Relaxed structures from a DFT study of Cl substituting for Al at the coincidence interface of RuAl(110) with Si-terminated 3C-SiC(111)

They can include metastable forms and reference structures, such as a clean host or a free molecule. Learned potentials proposed many of the starting structures, and made any amorphous part.

A periodic cell (Al77C80ClRu78Si80), relaxed in r2SCAN with the first 66 atoms held:
316
Lattice="-8.9482 8.4365 0 -5.9655 -12.6547 0 -0.5415 -0.1772 22.9711" pbc="T T T"
Si -8.289 -10.577 20.204
Si -5.266 -9.76 20.234
Si -10.53 -8.459 20.198
Si -4.512 -6.818 20.2
Si -12.781 -6.377 20.186
Si -9.772 -5.571 20.23
Si -6.78 -4.674 20.187
Si -14.988 -4.277 20.176
Si -3.815 -3.89 20.176
Si -11.979 -3.455 20.225
Si -9.026 -2.583 20.207
Si -6.049 -1.75 20.206
Si -3.044 -0.958 20.249
Si -11.249 -0.465 20.199
Si -8.294 0.38 20.213
Si -5.274 1.254 20.211
Si -10.504 2.497 20.154
Si -7.533 3.328 20.23
Si -9.776 5.386 20.202
Si -7.515 -7.658 20.253
C -7.003 -9.369 20.807
C -9.242 -7.257 20.842
C -3.278 -5.556 20.793
C -11.516 -5.171 20.834
C -8.513 -4.281 20.769
C -5.529 -3.414 20.829
C -2.553 -2.675 20.818
C -10.742 -2.168 20.755
C -12.961 -0.067 20.777
C -10.011 0.809 20.804
C -7.011 1.589 20.839
C -9.258 3.713 20.79
C -6.299 4.602 20.774
C -8.579 6.693 20.828
C -6.235 -6.356 20.936
C -13.73 -3.068 20.883
C -7.768 -1.312 20.882
C -4.812 -0.457 20.858
C -1.851 0.372 20.894
C -4.04 2.533 20.858
Ru -6.372 -0.106 22.499
Ru -6.388 -4.475 22.636
Ru -15.377 -4.432 22.608
Ru -3.488 -0.151 22.619
Ru -9.481 -8.559 22.699
Ru -6.478 -8.618 22.744
Ru -3.326 -4.41 22.695
Ru -9.369 -4.341 22.678
Ru -9.439 -0.077 22.74
Al -11.008 1.851 22.734
Al -10.937 -6.439 22.801
Ru -12.351 -4.352 22.76
Al -4.968 -2.362 22.795
Al -2.024 -2.256 22.817
Al -10.909 -2.214 22.808
Al -7.884 -2.237 22.832
Al -7.847 1.945 22.787
Ru -6.439 4.141 22.818
Al -7.944 6.161 22.79
Al -7.885 -10.7 22.891
Al -7.975 -6.51 22.857
Al -4.991 -6.472 22.894
Al -13.923 -2.303 22.874
Ru -12.575 -0.149 22.872
Al -4.851 2.02 22.853
Ru -9.382 3.953 22.886
Al -7.375 -4.199 1.827
Al -4.393 -4.218 1.835
Ru -5.883 -2.104 1.835
Al -4.425 0.002 1.848
Ru -5.88 2.108 1.848
Ru -8.905 2.161 1.817
Ru -8.889 6.302 1.835
Ru -5.909 -10.564 1.906
Al -10.322 -8.429 1.902
Al -7.422 -8.425 1.863
Ru -11.863 -6.324 1.895
Ru -8.903 -6.287 1.89
Ru -5.924 -6.318 1.927
Al -13.365 -4.219 1.896
Al -10.408 -4.187 1.908
Ru -11.876 -2.076 1.887
Ru -8.873 -2.104 1.856
Ru -2.937 -2.081 1.862
Al -10.335 0.002 1.901
Al -7.378 0.011 1.857
Al -1.403 -0.016 1.884
Ru -11.874 2.087 1.897
Ru -2.898 2.08 1.901
Al -10.46 4.235 1.948
Al -4.486 -8.438 1.979
Al -7.356 4.226 1.983
Al -7.382 -10.577 4.025
Ru -8.878 -8.458 3.991
Ru -5.937 -8.458 4.015
Al -10.384 -6.34 4.014
Al -7.411 -6.337 4.011
Al -4.423 -6.347 4.03
Ru -14.858 -4.25 3.99
Ru -11.89 -4.238 3.994
Ru -8.885 -4.225 3.965
Ru -5.902 -4.225 3.954
Ru -2.953 -4.231 4.002
Al -13.376 -2.123 4.021
Al -10.388 -2.116 3.991
Al -7.395 -2.117 3.978
Al -4.404 -2.119 4
Al -1.437 -2.13 3.999
Ru -11.877 -0.008 4.006
Ru -8.886 -0.002 3.97
Ru -5.905 -0.019 3.954
Ru -2.918 -0.025 3.983
Al -10.389 2.099 3.99
Al -7.416 2.099 3.957
Al -4.41 2.087 3.991
Ru -8.913 4.203 3.99
Ru -5.885 4.203 3.988
Al -7.414 6.303 3.994
Al -10.39 -4.252 6.048
Al -7.408 4.174 6.037
Al -10.4 -8.471 6.086
Al -7.398 -8.481 6.107
Al -4.437 -8.46 6.103
Ru -11.91 -6.355 6.113
Ru -8.883 -6.363 6.109
Ru -5.929 -6.365 6.141
Al -4.428 -4.254 6.101
Al -13.396 -4.244 6.099
Al -7.403 -4.246 6.055
Ru -5.901 -2.155 6.092
Ru -11.894 -2.134 6.123
Ru -8.908 -2.145 6.086
Al -10.397 -0.032 6.088
Al -7.407 -0.044 6.065
Al -4.415 -0.049 6.063
Al -1.428 -0.042 6.107
Ru -11.882 2.095 6.133
Ru -8.918 2.078 6.09
Ru -5.927 2.066 6.053
Ru -2.92 2.055 6.101
Al -10.381 4.185 6.118
Ru -8.899 6.284 6.143
Ru -5.91 -10.578 6.155
Ru -2.906 -2.15 6.155
Ru -8.925 -4.278 8.138
Al -7.407 -2.174 8.142
Al -7.41 2.022 8.13
Al -4.457 2.063 8.078
Al -7.414 -10.61 8.243
Ru -8.896 -8.503 8.165
Al -10.369 -6.393 8.16
Ru -14.876 -4.274 8.239
Ru -11.873 -4.28 8.157
Ru -5.952 -4.315 8.194
Ru -2.922 -4.242 8.244
Al -4.425 -2.201 8.234
Al -10.439 -2.138 8.19
Ru -8.912 -0.057 8.173
Ru -5.884 -0.08 8.153
Ru -2.946 -0.101 8.22
Ru -11.917 0.01 8.214
Ru -8.853 4.163 8.19
Ru -5.979 4.195 8.152
Ru -5.926 -8.444 8.251
Al -7.444 -6.393 8.296
Al -4.439 -6.359 8.275
Al -13.354 -2.138 8.269
Al -10.396 2.069 8.25
Al -7.454 6.3 8.323
Al -1.4 -2.164 8.351
Al -10.412 -8.535 10.102
Al -4.49 -4.292 10.15
Al -7.462 -8.571 10.206
Al -7.562 -4.283 10.181
Al -13.241 -4.167 10.183
Al -10.384 -4.23 10.197
Ru -8.918 -2.157 10.241
Al -7.345 -0.137 10.178
Al -10.457 -0.039 10.2
Al -1.52 0.005 10.242
Ru -5.805 1.934 10.219
Al -10.296 4.15 10.171
Al -4.457 -8.5 10.272
Ru -11.862 -6.417 10.326
Ru -5.983 -2.228 10.293
Al -4.459 -0.238 10.269
Ru -3.038 2.004 10.325
Ru -5.901 -10.6 10.376
Ru -9.061 -6.407 10.42
Ru -11.826 -2.133 10.438
Ru -8.899 1.909 10.37
Ru -11.973 2.098 10.559
Ru -6.078 -6.317 10.808
Ru -8.86 6.646 10.826
Ru -2.894 -2.347 10.855
Cl -7.349 3.544 10.897
Si -10.406 2.416 12.503
Si -8.286 -10.513 12.575
Si -5.359 -9.756 12.584
Si -4.48 -6.802 12.584
Si -12.713 -6.304 12.591
Si -9.722 -5.467 12.607
Si -15.006 -4.167 12.615
Si -11.988 -3.272 12.624
Si -9.022 -2.501 12.604
Si -6.06 -1.624 12.58
Si -11.311 -0.554 12.639
Si -8.336 0.524 12.628
Si -5.332 1.369 12.576
Si -9.807 5.467 12.649
Si -10.523 -8.369 12.69
Si -7.575 -7.539 12.651
Si -6.766 -4.595 12.67
Si -3.846 -3.758 12.652
Si -3.11 -0.75 12.687
Si -7.527 3.417 12.97
C -3.26 -5.479 13.146
C -6.257 -6.32 13.196
C -11.485 -5.016 13.227
C -2.58 -2.494 13.217
C -8.515 6.75 13.188
C -7.068 -9.248 13.274
C -9.275 -7.142 13.341
C -8.499 -4.197 13.288
C -5.542 -3.338 13.295
C -13.745 -2.967 13.313
C -7.78 -1.2 13.263
C -4.834 -0.345 13.276
C -13.034 -0.054 13.267
C -1.819 0.452 13.285
C -10.071 0.77 13.303
C -4.061 2.577 13.297
C -9.306 3.786 13.295
C -10.718 -2.14 13.399
C -7.053 1.714 13.369
C -6.277 4.69 13.371
Si -6.273 -6.347 15.149
Si -3.293 -5.517 15.106
Si -11.502 -5.054 15.144
Si -8.533 6.731 15.135
Si -7.054 -9.276 15.164
Si -9.268 -7.169 15.214
Si -8.517 -4.216 15.172
Si -5.551 -3.368 15.171
Si -13.754 -2.966 15.177
Si -2.59 -2.524 15.159
Si -10.75 -2.129 15.226
Si -7.787 -1.248 15.159
Si -4.817 -0.391 15.164
Si -13.017 -0.039 15.154
Si -1.823 0.431 15.17
Si -10.038 0.8 15.173
Si -7.04 1.678 15.224
Si -4.053 2.543 15.186
Si -9.308 3.777 15.188
Si -6.274 4.656 15.236
C -5.028 -5.083 15.738
C -6.542 -10.973 15.795
C -8.769 -8.862 15.829
C -5.791 -8.034 15.788
C -11.003 -6.735 15.821
C -8 -5.916 15.792
C -13.256 -4.672 15.769
C -10.25 -3.828 15.826
C -7.274 -2.952 15.795
C -4.305 -2.1 15.78
C -12.503 -1.718 15.812
C -1.323 -1.285 15.761
C -9.507 -0.864 15.827
C -6.535 -0.008 15.828
C -3.552 0.839 15.808
C -11.773 1.238 15.766
C -8.795 2.084 15.801
C -5.788 2.948 15.827
C -11.039 4.209 15.756
C -8.045 5.042 15.788
Si -6.541 -10.984 17.683
Si -8.77 -8.874 17.713
Si -5.785 -8.052 17.695
Si -11.014 -6.766 17.702
Si -8.011 -5.938 17.695
Si -5.037 -5.102 17.652
Si -13.255 -4.676 17.669
Si -10.26 -3.835 17.71
Si -7.279 -2.973 17.683
Si -4.305 -2.132 17.682
Si -12.498 -1.724 17.694
Si -1.326 -1.305 17.679
Si -9.514 -0.87 17.695
Si -6.537 -0.018 17.708
Si -3.554 0.822 17.698
Si -11.764 1.222 17.663
Si -8.779 2.071 17.686
Si -5.787 2.936 17.702
Si -11.03 4.185 17.664
Si -8.042 5.021 17.688
C -8.271 -10.581 18.322
C -5.281 -9.756 18.32
C -10.508 -8.457 18.307
C -7.504 -7.619 18.34
C -4.544 -6.785 18.299
C -12.769 -6.364 18.299
C -9.753 -5.53 18.332
C -6.761 -4.678 18.291
C -15.001 -4.252 18.291
C -3.81 -3.833 18.276
C -12.01 -3.43 18.314
C -9 -2.565 18.317
C -6.031 -1.715 18.32
C -3.059 -0.882 18.332
C -11.249 -0.459 18.291
C -8.27 0.384 18.322
C -5.279 1.244 18.327
C -10.52 2.488 18.27
C -7.527 3.323 18.313
C -9.777 5.437 18.292

A periodic cell (Al77C80ClRu78Si80), relaxed in r2SCAN with the first 66 atoms held:
316
Lattice="-8.9482 8.4365 0 -5.9655 -12.6547 0 -0.5415 -0.1772 22.9711" pbc="T T T"
Si -8.289 -10.577 20.204
Si -5.266 -9.76 20.234
Si -10.53 -8.459 20.198
Si -4.512 -6.818 20.2
Si -12.781 -6.377 20.186
Si -9.772 -5.571 20.23
Si -6.78 -4.674 20.187
Si -14.988 -4.277 20.176
Si -3.815 -3.89 20.176
Si -11.979 -3.455 20.225
Si -9.026 -2.583 20.207
Si -6.049 -1.75 20.206
Si -3.044 -0.958 20.249
Si -11.249 -0.465 20.199
Si -8.294 0.38 20.213
Si -5.274 1.254 20.211
Si -10.504 2.497 20.154
Si -7.533 3.328 20.23
Si -9.776 5.386 20.202
Si -7.515 -7.658 20.253
C -7.003 -9.369 20.807
C -9.242 -7.257 20.842
C -3.278 -5.556 20.793
C -11.516 -5.171 20.834
C -8.513 -4.281 20.769
C -5.529 -3.414 20.829
C -2.553 -2.675 20.818
C -10.742 -2.168 20.755
C -12.961 -0.067 20.777
C -10.011 0.809 20.804
C -7.011 1.589 20.839
C -9.258 3.713 20.79
C -6.299 4.602 20.774
C -8.579 6.693 20.828
C -6.235 -6.356 20.936
C -13.73 -3.068 20.883
C -7.768 -1.312 20.882
C -4.812 -0.457 20.858
C -1.851 0.372 20.894
C -4.04 2.533 20.858
Ru -6.372 -0.106 22.499
Ru -6.388 -4.475 22.636
Ru -15.377 -4.432 22.608
Ru -3.488 -0.151 22.619
Ru -9.481 -8.559 22.699
Ru -6.478 -8.618 22.744
Ru -3.326 -4.41 22.695
Ru -9.369 -4.341 22.678
Ru -9.439 -0.077 22.74
Al -11.008 1.851 22.734
Al -10.937 -6.439 22.801
Ru -12.351 -4.352 22.76
Al -4.968 -2.362 22.795
Al -2.024 -2.256 22.817
Al -10.909 -2.214 22.808
Al -7.884 -2.237 22.832
Al -7.847 1.945 22.787
Ru -6.439 4.141 22.818
Al -7.944 6.161 22.79
Al -7.885 -10.7 22.891
Al -7.975 -6.51 22.857
Al -4.991 -6.472 22.894
Al -13.923 -2.303 22.874
Ru -12.575 -0.149 22.872
Al -4.851 2.02 22.853
Ru -9.382 3.953 22.886
Al -7.366 -4.18 1.83
Al -4.384 -4.2 1.837
Ru -5.876 -2.08 1.833
Al -4.419 0.024 1.849
Ru -8.9 2.187 1.824
Ru -8.884 6.329 1.834
Ru -5.902 -10.54 1.908
Al -10.316 -8.405 1.905
Al -7.408 -8.404 1.865
Ru -11.857 -6.298 1.895
Ru -8.893 -6.265 1.889
Ru -5.911 -6.299 1.932
Al -13.355 -4.198 1.9
Al -10.402 -4.166 1.91
Ru -11.87 -2.052 1.885
Ru -8.867 -2.08 1.854
Ru -2.931 -2.058 1.861
Al -10.329 0.025 1.909
Al -7.376 0.033 1.863
Al -1.396 0.006 1.886
Ru -11.861 2.109 1.908
Ru -5.877 2.133 1.854
Ru -2.892 2.103 1.905
Al -4.469 -8.414 1.992
Al -10.45 4.26 1.956
Al -7.351 4.254 1.99
Al -7.36 -10.531 4.031
Ru -8.854 -8.416 3.989
Ru -5.913 -8.411 4.031
Al -10.367 -6.294 4.004
Al -7.39 -6.289 4.014
Al -4.396 -6.305 4.047
Ru -14.844 -4.204 3.991
Ru -11.876 -4.188 3.998
Ru -8.871 -4.176 3.963
Ru -5.878 -4.182 3.958
Ru -2.938 -4.193 4.01
Al -13.359 -2.075 4.026
Al -10.379 -2.07 3.983
Al -7.373 -2.069 3.968
Al -4.391 -2.073 4.001
Al -1.425 -2.088 3.997
Ru -11.853 0.039 4.033
Ru -8.876 0.045 3.983
Ru -5.89 0.031 3.959
Ru -2.905 0.021 3.985
Al -10.367 2.144 4.032
Al -7.409 2.144 3.98
Al -4.398 2.134 4.001
Ru -8.898 4.244 4.005
Ru -5.874 4.244 3.995
Al -7.403 6.345 3.99
Al -10.364 -4.185 6.045
Al -7.384 -4.179 6.036
Al -10.358 -8.408 6.072
Al -7.365 -8.412 6.118
Al -4.395 -8.393 6.148
Ru -11.884 -6.291 6.092
Ru -8.861 -6.3 6.095
Al -13.371 -4.178 6.099
Al -4.392 -4.19 6.112
Ru -8.884 -2.057 6.065
Ru -5.883 -2.083 6.089
Ru -11.865 -2.05 6.129
Al -7.384 0.038 6.079
Al -4.394 0.022 6.074
Al -1.413 0.024 6.111
Al -10.366 0.053 6.14
Ru -5.91 2.14 6.075
Ru -2.889 2.119 6.101
Al -10.382 4.241 6.125
Al -7.396 4.245 6.065
Ru -8.887 6.351 6.138
Ru -5.878 -10.513 6.168
Ru -5.89 -6.295 6.153
Ru -2.888 -2.086 6.151
Ru -11.863 2.137 6.188
Ru -8.876 2.141 6.158
Al -10.353 -6.307 8.136
Ru -8.871 -4.21 8.124
Al -10.361 -2.142 8.118
Al -7.415 -2.063 8.09
Al -4.421 2.133 8.082
Al -7.378 -10.532 8.248
Ru -8.861 -8.426 8.165
Ru -14.848 -4.21 8.239
Ru -11.843 -4.188 8.16
Ru -5.941 -4.222 8.173
Al -4.404 -2.102 8.223
Ru -5.883 0.023 8.158
Ru -2.924 -0.009 8.238
Al -7.344 2.162 8.237
Ru -8.847 4.302 8.234
Ru -5.912 4.275 8.152
Ru -5.863 -8.366 8.273
Al -7.405 -6.333 8.267
Al -4.41 -6.268 8.328
Ru -2.913 -4.164 8.292
Al -1.418 -2.073 8.34
Al -13.308 -2.048 8.275
Ru -8.901 0.097 8.311
Al -10.34 2.247 8.308
Al -7.389 6.393 8.274
Ru -11.807 0.141 8.409
Al -10.386 -8.371 10.098
Cl -10.289 -0.254 10.125
Al -7.434 -8.504 10.198
Al -7.505 -4.226 10.177
Al -13.25 -4.12 10.175
Al -10.309 -4.083 10.167
Al -4.59 -4.106 10.157
Ru -6.039 -2.084 10.238
Al -10.225 4.254 10.234
Al -7.32 4.31 10.209
Ru -11.808 -6.274 10.348
Ru -8.824 -2.045 10.272
Al -4.429 -0.14 10.266
Al -7.211 0.132 10.261
Al -1.48 0.062 10.257
Ru -5.644 2.123 10.327
Ru -2.998 2.114 10.336
Ru -5.854 -10.539 10.374
Al -4.486 -8.374 10.355
Ru -9.057 -6.274 10.354
Ru -11.817 -2.031 10.47
Ru -8.645 2.223 10.521
Ru -3.131 -5.945 10.796
Ru -2.906 -2.25 10.818
Ru -8.824 6.547 10.783
Ru -6.14 -6.316 10.871
Si -10.411 2.43 12.528
Si -8.31 -10.546 12.606
Si -5.389 -9.78 12.602
Si -12.742 -6.394 12.55
Si -9.759 -5.516 12.567
Si -15.016 -4.199 12.623
Si -3.848 -3.817 12.633
Si -12.011 -3.302 12.611
Si -9.031 -2.533 12.62
Si -6.072 -1.673 12.573
Si -8.305 0.461 12.641
Si -5.356 1.321 12.632
Si -7.632 3.235 12.614
Si -10.583 -8.521 12.664
Si -7.599 -7.593 12.664
Si -4.54 -6.836 12.652
Si -6.8 -4.639 12.686
Si -3.126 -0.789 12.7
Si -11.375 -0.584 12.671
Si -9.81 5.433 12.672
C -6.305 -6.358 13.228
C -3.292 -5.53 13.162
C -11.519 -5.066 13.186
C -2.595 -2.539 13.204
C -10.087 0.731 13.238
C -6.36 4.563 13.244
C -8.528 6.716 13.174
C -7.087 -9.287 13.3
C -9.33 -7.22 13.277
C -8.536 -4.242 13.278
C -5.552 -3.389 13.278
C -13.759 -2.996 13.311
C -7.785 -1.265 13.287
C -4.846 -0.4 13.287
C -13.078 -0.082 13.305
C -1.83 0.413 13.289
C -9.328 3.76 13.308
C -10.737 -2.17 13.39
C -7.061 1.645 13.392
C -4.069 2.499 13.357
Si -3.307 -5.548 15.108
Si -11.526 -5.096 15.118
Si -10.048 0.771 15.143
Si -6.326 4.584 15.146
Si -8.544 6.7 15.133
Si -7.07 -9.305 15.182
Si -9.303 -7.216 15.175
Si -6.299 -6.375 15.169
Si -8.541 -4.25 15.165
Si -5.56 -3.403 15.162
Si -13.766 -2.994 15.179
Si -2.604 -2.558 15.157
Si -10.763 -2.158 15.225
Si -7.793 -1.287 15.17
Si -4.832 -0.426 15.175
Si -13.037 -0.063 15.183
Si -1.835 0.401 15.178
Si -7.054 1.651 15.221
Si -4.068 2.5 15.216
Si -9.309 3.749 15.171
C -5.042 -5.115 15.741
C -6.553 -11.002 15.801
C -8.786 -8.89 15.834
C -5.811 -8.059 15.807
C -11.043 -6.79 15.764
C -8.035 -5.954 15.777
C -13.269 -4.699 15.762
C -10.274 -3.863 15.813
C -7.286 -2.992 15.792
C -4.318 -2.134 15.781
C -12.515 -1.745 15.815
C -1.334 -1.315 15.758
C -9.52 -0.89 15.818
C -6.548 -0.039 15.836
C -3.562 0.8 15.824
C -11.78 1.21 15.761
C -8.811 2.054 15.79
C -5.807 2.918 15.825
C -11.051 4.177 15.75
C -8.057 5.013 15.772
Si -6.548 -11.002 17.687
Si -8.782 -8.888 17.715
Si -5.796 -8.067 17.706
Si -11.034 -6.795 17.67
Si -8.031 -5.96 17.688
Si -5.045 -5.12 17.654
Si -13.262 -4.695 17.666
Si -10.273 -3.856 17.702
Si -7.287 -2.996 17.681
Si -4.313 -2.152 17.683
Si -12.506 -1.742 17.698
Si -1.332 -1.324 17.678
Si -9.522 -0.886 17.69
Si -6.545 -0.036 17.71
Si -3.561 0.801 17.707
Si -11.767 1.207 17.663
Si -8.789 2.052 17.677
Si -5.8 2.922 17.696
Si -11.037 4.167 17.659
Si -8.047 5.002 17.675
C -8.278 -10.595 18.324
C -5.287 -9.771 18.323
C -10.519 -8.472 18.303
C -7.514 -7.633 18.343
C -4.549 -6.8 18.3
C -12.777 -6.381 18.291
C -9.772 -5.553 18.318
C -6.773 -4.699 18.288
C -15.007 -4.269 18.29
C -3.817 -3.849 18.277
C -12.017 -3.446 18.313
C -9.01 -2.583 18.309
C -6.039 -1.734 18.32
C -3.065 -0.901 18.335
C -11.255 -0.474 18.29
C -8.278 0.368 18.322
C -5.287 1.23 18.328
C -10.526 2.473 18.27
C -7.538 3.307 18.309
C -9.782 5.42 18.288
